Relaxed structures: amorphous Mo61Si39

A learned potential made each cell by melting and quenching, and DFT then relaxed it at 0 K.

A cell of the glass, with its volume free (Mo61Si39), relaxed in r2SCAN:
100
Lattice="11.3889 0 0 0 11.3889 0 0 0 11.3889" pbc="T T T"
Mo 0.565 0.333 0.378
Mo 1.855 4.734 0.358
Mo 8.27 6.006 0.418
Mo 6.445 10.979 0.508
Si 9.247 0.28 0.662
Mo 3.531 0.568 0.738
Mo 3.007 7.557 0.723
Mo 11.3 6.725 0.911
Mo 5.117 5.207 0.979
Mo 8.204 3.435 1.105
Si 1.434 2.462 1.188
Si 10.726 4.21 1.297
Si 1.839 9.81 1.263
Mo 9.002 9.101 1.352
Mo 6.167 7.595 1.49
Si 6.269 1.876 1.977
Mo 4.207 9.501 2.025
Mo 3.908 2.79 2.202
Mo 10.486 1.887 2.495
Si 1.826 6.015 2.478
Mo 10.96 10.567 2.496
Si 7.035 5.32 2.609
Si 6.899 9.676 2.742
Mo 8.135 0.424 2.826
Mo 2.036 0.665 2.9
Si 4.135 6.906 2.999
Si 10.649 7.814 2.973
Mo 5.035 0.104 3.272
Mo 1.052 3.796 3.337
Mo 9.484 5.074 3.288
Mo 1.674 8.36 3.29
Mo 8.234 7.366 3.482
Si 8.263 2.85 3.601
Si 5.033 4.444 3.676
Si 9.31 9.674 4.097
Si 3.115 10.145 4.169
Si 3.076 2.752 4.428
Mo 5.491 8.596 4.367
Mo 5.793 2.075 4.592
Si 0.791 1.697 4.75
Si 9.886 0.678 4.828
Si 11.21 5.287 5.004
Mo 0.622 10.471 5.048
Mo 2.005 6.223 5.073
Mo 7.369 11.082 5.139
Mo 7.151 4.363 5.264
Mo 4.45 6.139 5.415
Mo 10.157 3.124 5.495
Si 6.749 6.815 5.454
Mo 10.964 8.059 5.499
Si 5.02 10.511 5.745
Mo 3.06 0.622 5.776
Si 7.863 2.004 6.12
Mo 2.896 8.672 6.06
Mo 8.105 8.744 6.053
Mo 9.071 6.172 6.162
Mo 1.634 3.645 6.362
Mo 4.442 3.586 6.376
Mo 9.985 10.453 6.862
Mo 0.499 1.114 7.123
Mo 5.21 8.16 7.217
Mo 5.597 0.987 7.337
Si 1.194 7.45 7.338
Si 8.894 4.037 7.449
Mo 11.237 5.434 7.523
Mo 6.217 5.671 7.682
Si 7.711 10.876 7.673
Mo 3.216 6.036 7.761
Mo 1.174 9.846 7.772
Si 3.766 10.483 7.784
Si 3.047 1.826 7.855
Mo 6.691 3.152 8.129
Mo 9.236 1.549 8.218
Mo 10.169 8.074 8.151
Si 11.172 3.081 8.38
Si 7.599 8.077 8.432
Mo 4.166 3.749 8.988
Si 1.648 4.519 9.129
Mo 8.499 5.85 9.138
Mo 5.955 9.944 9.093
Mo 3.097 8.446 9.171
Si 11.132 0.063 9.272
Si 7.147 0.843 9.692
Mo 4.468 0.759 9.798
Mo 1.01 6.92 9.794
Mo 1.697 2.108 9.919
Mo 5.596 7.077 9.94
Mo 8.896 10.397 9.915
Si 8.344 3.289 9.996
Si 2.237 10.89 9.999
Si 6.435 4.784 10.251
Mo 10.634 4.867 10.251
Si 3.41 5.991 10.257
Si 9.74 7.72 10.58
Mo 0.345 9.274 10.629
Mo 10.375 2.285 10.841
Si 7.266 8.675 10.924
Si 4.479 9.511 11
Mo 5.924 2.51 11.086
Si 3.579 3.017 11.239

A cell of the glass, with its volume free (Mo61Si39), relaxed in r2SCAN:
100
Lattice="11.3461 0 0 0 11.3461 0 0 0 11.3461" pbc="T T T"
Mo 1.864 1.084 0.108
Mo 9.249 3.924 0.188
Si 5.133 8.963 0.188
Si 10.831 2.001 0.268
Si 7.56 5.726 0.299
Si 3.785 2.939 0.536
Mo 4.927 0.642 0.834
Si 0.427 8.535 0.947
Mo 6.248 3.637 1.078
Mo 9.876 6.718 1.093
Mo 10.596 11.017 1.157
Si 9.146 9.063 1.329
Mo 6.911 10.199 1.435
Mo 1.267 6.229 1.615
Mo 1.37 3.2 1.658
Mo 2.146 10.199 1.726
Si 3.95 7.081 1.767
Mo 6.633 7.25 2.118
Si 7.22 1.368 2.169
Mo 3.73 4.727 2.233
Si 10.697 4.517 2.26
Si 3.049 1.299 2.366
Mo 9.673 2.027 2.45
Mo 4.405 9.324 2.684
Mo 8.337 4.809 2.788
Mo 0.689 0.443 3.229
Mo 11.103 8.724 3.222
Si 5.917 4.871 3.342
Si 8.874 7.566 3.281
Mo 5.212 2.415 3.42
Mo 8.945 10.678 3.409
Si 5.782 11.233 3.481
Si 1.543 4.769 3.675
Mo 2.385 7.131 3.882
Si 11.336 2.699 4.094
Si 7.949 2.429 4.192
Mo 10.793 6.131 4.213
Mo 6.937 9.022 4.209
Si 2.029 9.641 4.272
Mo 2.421 2.603 4.397
Mo 4.961 7.007 4.396
Mo 3.61 0.233 4.722
Mo 7.46 6.291 4.823
Mo 3.814 4.762 5.04
Si 10.821 10.252 5.066
Si 9.262 4.409 5.223
Mo 9.767 1.151 5.394
Mo 6.57 3.922 5.648
Mo 4.768 9.466 5.616
Mo 6.649 0.794 5.656
Mo 9.268 8.212 5.729
Mo 1.197 0.474 5.92
Si 4.496 2.335 5.908
Si 1.464 5.75 5.899
Mo 0.727 8.179 5.985
Si 8.452 10.458 6.07
Mo 0.117 3.588 6.387
Si 6.545 7.843 6.647
Mo 3.39 7.309 6.669
Si 2.556 9.8 6.794
Mo 8.487 2.896 7.062
Mo 8.503 5.999 7.197
Si 2.099 2.231 7.298
Mo 5.474 5.575 7.314
Si 6.333 10.326 7.403
Mo 4.199 0.267 7.494
Si 10.849 1.464 7.635
Mo 10.58 10.238 7.563
Mo 2.943 4.397 7.707
Mo 5.799 2.437 7.946
Si 10.515 7.758 7.948
Mo 8.26 0.484 8.25
Mo 0.799 5.815 8.304
Si 10.088 4.382 8.441
Mo 8.17 8.861 8.402
Mo 1.667 0.116 8.624
Mo 5.09 8.458 8.798
Mo 1.609 8.68 8.795
Si 3.294 6.627 9.064
Si 6.932 6.676 9.053
Mo 3.461 2 9.542
Si 9.322 2.433 9.47
Mo 0.628 2.97 9.455
Si 4.744 4.234 9.517
Mo 7.353 4.159 9.551
Mo 10.602 0.322 9.844
Mo 9.415 6.35 9.836
Mo 6.036 10.979 9.764
Si 3.57 10.578 10.163
Mo 10.302 8.904 10.271
Si 5.902 2.153 10.364
Si 0.663 7.035 10.451
Si 8.438 10.496 10.566
Mo 2.534 4.904 10.732
Si 1.12 10.174 10.746
Mo 5.161 6.261 10.938
Mo 7.471 8.221 10.948
Si 0.08 4.877 11.062
Mo 2.86 8.107 11.165
Mo 8.037 1.428 11.281

A cell of the glass, with its volume free (Mo61Si39), relaxed in r2SCAN:
100
Lattice="11.378 0 0 0 11.378 0 0 0 11.378" pbc="T T T"
Mo 0.165 9.673 0.054
Mo 7.783 3.619 0.2
Si 4.843 8.463 0.196
Mo 10.821 0.965 0.31
Mo 9.025 8.134 0.496
Si 7.188 9.788 1.033
Mo 7.964 0.965 1.134
Mo 3.74 6.491 1.092
Mo 2.816 9.498 1.109
Mo 3.035 3.621 1.247
Si 1.196 7.578 1.156
Mo 0.569 5.096 1.332
Mo 9.154 5.533 1.443
Si 10.009 3.111 1.537
Si 9.666 10.488 1.461
Mo 6.031 4.903 1.97
Mo 3.439 0.709 2.068
Mo 5.668 2.091 2.12
Si 1.032 11.196 2.071
Mo 6.666 7.539 2.17
Mo 0.936 2.279 2.279
Mo 5.512 10.538 2.731
Mo 11.302 9.065 2.783
Si 9.068 7.603 2.967
Si 4.435 8.183 2.968
Mo 7.985 3.124 3.055
Si 3.93 5.231 3.25
Mo 10.14 0.945 3.33
Mo 2.191 7.043 3.272
Mo 8.347 9.872 3.427
Mo 11.132 6.452 3.482
Si 7.371 0.751 3.591
Si 1.486 4.485 3.572
Si 7.786 5.537 3.655
Mo 2.674 9.866 3.729
Mo 3.489 2.817 3.778
Mo 10.332 3.791 4.057
Mo 5.805 4.132 4.745
Si 5.867 6.86 4.688
Si 5.443 1.582 4.929
Mo 0.583 11.079 4.863
Si 4.765 9.676 5.042
Si 2.895 0.659 5.055
Mo 1.117 2.455 5.083
Si 1.037 8.366 5.118
Mo 9.934 8.264 5.303
Si 9.42 5.814 5.362
Si 7.485 8.532 5.389
Mo 8.186 2.148 5.518
Si 3.044 4.726 5.54
Mo 3.488 7.372 5.473
Si 9.379 10.9 5.55
Mo 6.832 10.969 5.796
Mo 0.682 5.739 5.916
Mo 10.604 1.638 6.507
Si 7.473 4.234 6.629
Mo 2.584 9.754 6.601
Mo 3.628 2.591 6.738
Mo 5.28 5.579 6.923
Mo 4.497 11.367 6.988
Mo 11.203 9.891 7.141
Mo 9.862 4.18 7.182
Mo 5.618 8.629 7.159
Si 1.118 3.522 7.348
Si 10.092 6.857 7.43
Mo 6.269 2.006 7.455
Si 1.129 7.546 7.646
Mo 1.671 0.814 7.654
Mo 8.392 9.139 7.733
Mo 8.689 0.529 7.924
Mo 2.804 5.414 7.938
Si 3.465 7.794 7.981
Si 7.057 6.926 8.07
Si 6.483 10.776 8.64
Si 4.787 3.775 8.653
Mo 7.046 4.624 9.042
Si 4.091 1.004 9.116
Mo 11.146 2.306 9.124
Mo 0.328 5.3 9.21
Si 1.611 9.952 9.213
Mo 10.795 8.489 9.302
Si 10.896 11.239 9.296
Mo 4.074 9.757 9.384
Mo 2.563 3.011 9.454
Mo 8.899 6.468 9.553
Si 9.52 4.076 9.749
Mo 4.91 6.653 9.654
Mo 6.494 1.815 10.03
Mo 6.786 8.563 10.072
Si 8.949 1.741 10.183
Mo 2.059 7.605 10.173
Mo 8.653 10.558 10.387
Si 2.705 5.224 10.565
Mo 1.975 0.637 10.864
Mo 5.147 4.275 11.04
Si 10.9 6.691 11.124
Si 0.798 3.149 11.206
Si 4.21 1.931 11.323
Si 6.967 6.255 11.326
Mo 5.38 11.088 11.25

A cell of the glass, with its volume free (Mo61Si39), relaxed in r2SCAN:
100
Lattice="11.3963 0 0 0 11.3963 0 0 0 11.3963" pbc="T T T"
Si 11.261 4.329 0.068
Si 7.779 3.244 0.331
Mo 1.919 5.865 0.305
Si 3.305 8.661 0.314
Mo 4.586 6.463 0.954
Mo 10.382 6.477 1.046
Si 6.846 7.882 1.013
Mo 6.375 1.07 1.151
Si 11.284 1.942 1.231
Si 3.639 3.897 1.224
Si 10.136 8.872 1.209
Mo 7.513 5.504 1.523
Mo 8.973 1.289 1.673
Mo 5.262 9.622 1.724
Mo 8.112 10.197 1.734
Mo 2.234 1.592 1.998
Mo 2.557 10.311 2.009
Mo 11.39 10.833 2.003
Mo 9.742 3.829 2.164
Mo 1.122 7.957 2.269
Mo 0.959 4.128 2.385
Si 4.439 0.442 2.617
Mo 7.013 3.027 2.711
Si 2.68 5.975 2.734
Si 5.297 4.923 2.857
Si 3.545 8.175 3.14
Si 8.589 7.03 3.163
Si 10.992 6.138 3.395
Mo 5.95 7.213 3.364
Mo 4.504 2.698 3.504
Si 9.318 11.178 3.663
Mo 10.183 8.775 3.795
Mo 11.289 1.469 3.99
Mo 7.396 9.234 4.049
Si 1.229 9.782 4.146
Mo 6.64 0.4 4.172
Si 2.076 2.805 4.226
Si 4.528 10.038 4.287
Mo 7.88 4.946 4.351
Mo 8.829 2.175 4.553
Mo 2.632 0.42 4.683
Mo 10.941 3.99 4.812
Mo 1.411 7.331 4.887
Mo 2.866 4.983 4.971
Si 6.544 2.908 5.23
Mo 4.362 7.807 5.497
Mo 5.361 5.068 5.634
Mo 9.964 6.297 5.653
Si 6.954 7.068 5.652
Si 11.134 9.129 6.081
Mo 9.403 11.077 6.111
Si 0.51 0.214 6.171
Mo 4.471 2.112 6.175
Si 7.059 10.231 6.232
Si 8.838 3.892 6.338
Si 0.891 5.362 6.472
Mo 1.493 2.761 6.641
Mo 2.168 9.556 6.603
Mo 4.817 10.866 6.599
Mo 8.786 8.4 6.65
Mo 7.297 1.31 7.001
Mo 10.324 2.113 7.101
Si 2.702 6.955 7.083
Si 2.688 0.593 7.235
Si 3.713 4.183 7.414
Mo 7.63 5.59 7.574
Mo 0.317 7.44 7.795
Si 4.486 8.785 7.909
Mo 10.482 4.737 8.117
Mo 4.889 6.296 8.197
Mo 5.907 3.465 8.478
Si 7.058 7.835 8.524
Si 5.247 0.906 8.631
Si 8.367 3.231 8.638
Si 9.314 0.525 8.707
Si 9.387 6.957 8.692
Mo 7.322 10.327 8.674
Mo 1.879 5.086 8.832
Si 1.07 9.528 8.809
Mo 9.963 9.5 8.847
Mo 0.588 0.55 8.865
Mo 3.171 2.277 9.014
Si 0.594 3.001 8.976
Mo 3.279 10.589 9.272
Mo 2.721 7.558 9.598
Mo 7.348 1.346 10.106
Si 0.01 6.387 10.061
Mo 4.082 4.706 10.218
Mo 5.405 8.494 10.277
Mo 10.026 2.437 10.378
Mo 6.514 6.046 10.37
Mo 9.034 5.156 10.524
Mo 8.618 8.314 10.75
Si 5.125 2.532 10.769
Mo 1.8 2.791 11.121
Mo 0.759 8.637 11.1
Si 6.74 10.413 11.087
Mo 10.128 11.01 11.092
Si 1.423 0.088 11.277
Mo 4.054 0.28 11.289

A cell of the glass, with its volume free (Mo61Si39), relaxed in r2SCAN:
100
Lattice="11.3888 0 0 0 11.3888 0 0 0 11.3888" pbc="T T T"
Si 6.979 7.098 0.067
Mo 1.122 9.268 0.278
Mo 8.189 3.814 0.42
Si 3.415 10.052 0.746
Si 2.318 4.362 0.78
Mo 11.17 5.212 0.915
Mo 9.999 8.061 0.878
Mo 6.741 0.904 1.069
Mo 3.929 2.403 1.071
Si 10.426 2.87 1.169
Mo 5.771 9.33 1.427
Mo 11.275 0.427 1.613
Si 6.156 3.304 1.608
Si 8.788 5.921 1.676
Si 1.054 7.203 1.68
Si 2.246 0.825 1.778
Mo 8.757 10.7 1.866
Si 5.511 6.792 2.02
Mo 3.35 8.067 2.306
Mo 7.797 8.088 2.432
Mo 4.148 4.719 2.495
Mo 1.081 2.97 2.592
Si 10.756 9.508 2.713
Mo 8.685 2.16 2.837
Si 1.787 9.905 2.852
Mo 4.173 11.144 2.965
Mo 9.93 4.436 3.324
Mo 6.935 4.929 3.255
Si 6.685 10.839 3.286
Mo 10.581 7.093 3.363
Mo 1.603 5.34 3.491
Si 3.309 2.343 3.61
Mo 5.782 2.032 3.709
Si 10.175 0.264 3.977
Mo 1.431 0.525 4.188
Si 4.027 6.598 4.334
Si 1.651 7.612 4.327
Mo 5.854 8.43 4.256
Mo 8.672 9.551 4.414
Mo 8.337 6.449 4.625
Si 7.843 1.081 4.82
Si 10.61 2.573 4.76
Mo 0.262 9.506 5.06
Mo 3.313 9.464 5.116
Mo 4.471 4.223 5.224
Mo 1.624 2.899 5.457
Mo 7.796 3.748 5.511
Mo 3.744 1.001 5.738
Si 10.097 7.629 5.721
Mo 5.936 10.939 5.709
Mo 10.753 5.098 5.798
Mo 6.15 6.277 5.942
Si 2.002 5.248 6.014
Si 5.961 2.284 6.334
Mo 11.095 0.919 6.542
Si 1.818 10.955 6.486
Si 9.852 10.133 6.585
Mo 7.887 8.56 6.685
Si 5.405 8.672 6.757
Mo 3.751 6.916 6.861
Si 1.728 8.52 7.019
Mo 7.985 0.723 7.177
Si 9.775 3.079 7.159
Si 3.405 3.128 7.274
Mo 8.299 5.703 7.441
Mo 5.537 4.409 7.891
Mo 10.715 7.934 7.946
Mo 3.752 10.116 7.923
Mo 0.777 3.5 7.976
Mo 2.069 1.192 8.286
Mo 5.028 1.175 8.338
Si 10.605 5.474 8.299
Mo 1.632 6.294 8.285
Mo 7.693 2.824 8.554
Mo 6.398 9.983 8.6
Mo 0.648 10.221 8.663
Mo 6.344 7.135 8.911
Mo 9.325 10.705 8.869
Si 10.882 1.385 9.07
Si 8.523 8.372 9.055
Si 4.057 6.141 9.207
Si 2.474 8.607 9.55
Mo 3.232 3.776 9.695
Si 7.229 0.617 9.778
Si 7.222 4.929 9.8
Mo 9.928 3.694 9.856
Si 0.899 4.788 10.143
Si 3.407 1.371 10.299
Si 0.17 7.398 10.293
Mo 9.194 6.423 10.365
Mo 5.829 2.723 10.46
Mo 4.749 8.283 10.633
Si 1.275 0.085 10.653
Mo 5.155 11.161 10.845
Mo 1.001 2.448 11.009
Mo 2.427 6.56 11.04
Mo 9.211 1.2 11.148
Mo 7.811 9.676 11.125
Si 10.337 10.319 11.1
Mo 5.157 5.165 11.328

A cell of the glass, with its volume free (Mo61Si39), relaxed in r2SCAN:
100
Lattice="11.3869 0 0 0 11.3869 0 0 0 11.3869" pbc="T T T"
Mo 8.044 4.53 0.003
Mo 8.483 0 0.166
Mo 3.474 3.312 0.253
Si 0.748 8.115 0.435
Si 10.555 4.512 0.497
Si 4.72 9.474 0.561
Mo 1.442 5.629 0.953
Si 4.075 5.862 1.014
Mo 7.127 6.842 1.04
Mo 9.817 6.875 0.969
Si 8.27 9.033 1.064
Mo 0.711 2.707 1.337
Mo 10.582 9.801 1.43
Mo 7.919 2.084 1.486
Si 10.364 0.917 1.605
Si 6.34 11.215 1.685
Mo 6.037 4.469 1.757
Si 2.734 1.521 2.028
Mo 3.218 8.031 1.991
Si 1.451 9.682 2.276
Mo 5.254 1.984 2.377
Mo 3.074 4.039 2.641
Si 8.77 4.262 2.571
Mo 6.184 8.829 2.6
Mo 3.755 10.782 2.658
Mo 11.303 4.807 3
Mo 0.203 7.506 2.996
Mo 8.559 10.984 3.131
Mo 0.918 0.373 3.448
Mo 8.913 8.093 3.4
Si 2.306 6.266 3.465
Mo 4.849 6.301 3.521
Mo 9.784 2.22 3.744
Mo 7.41 6.031 3.78
Si 10.863 9.751 3.914
Si 7.25 1.846 4.001
Si 1.18 2.811 3.956
Si 5.7 3.782 4.126
Si 4.319 8.779 4.263
Mo 5.786 11.073 4.456
Mo 3.605 2.052 4.573
Mo 1.936 8.971 4.568
Si 9.964 6.167 4.708
Si 3.14 4.538 5.102
Si 2.975 11.229 5.187
Si 10.29 0.27 5.266
Si 8.682 9.583 5.31
Mo 6.395 8.288 5.394
Si 10.749 3.73 5.469
Mo 8.014 3.851 5.503
Mo 0.993 5.842 5.516
Mo 7.903 0.451 5.997
Si 6.23 5.773 6.001
Mo 3.915 6.702 6.043
Mo 10.843 8.376 5.974
Mo 0.867 1.535 6.117
Mo 5.06 3.62 6.491
Mo 8.392 6.948 6.5
Si 1.784 7.891 6.748
Mo 3.893 9.512 6.732
Si 1.316 10.274 6.654
Mo 5.033 0.748 6.777
Si 3.015 2.211 7.167
Si 1.003 3.811 7.24
Si 6.986 2.295 7.388
Mo 10.31 5.424 7.351
Si 6.185 10.114 7.52
Mo 9.608 2.524 7.683
Mo 10.668 10.978 7.719
Mo 8.436 9.314 7.757
Mo 6.085 7.521 8.045
Si 4.586 5.343 8.117
Mo 7.35 4.751 8.178
Si 10.358 7.779 8.246
Mo 1.776 5.982 8.268
Si 3.585 7.65 8.357
Mo 2.432 0.155 8.634
Si 0.405 1.685 8.687
Mo 4.805 2.782 8.975
Mo 1.211 8.936 8.961
Si 8.775 0.161 9.081
Mo 4.338 9.75 9.41
Mo 6.051 0.517 9.518
Si 9.595 4.435 9.462
Mo 8.338 6.831 9.588
Mo 7.797 2.478 9.787
Mo 0.814 3.923 9.931
Si 3.06 5.109 10.084
Mo 11.345 6.447 10.078
Mo 7.161 9.45 10.062
Mo 9.978 9.126 10.292
Mo 5.624 5.164 10.393
Si 5.564 7.616 10.507
Mo 11.325 11.285 10.481
Si 1.917 1.552 10.675
Mo 10.208 2.27 10.726
Mo 2.949 7.584 10.714
Mo 4.21 0.619 11.327
Si 5.878 2.62 11.344
Mo 2.245 10.272 11.351
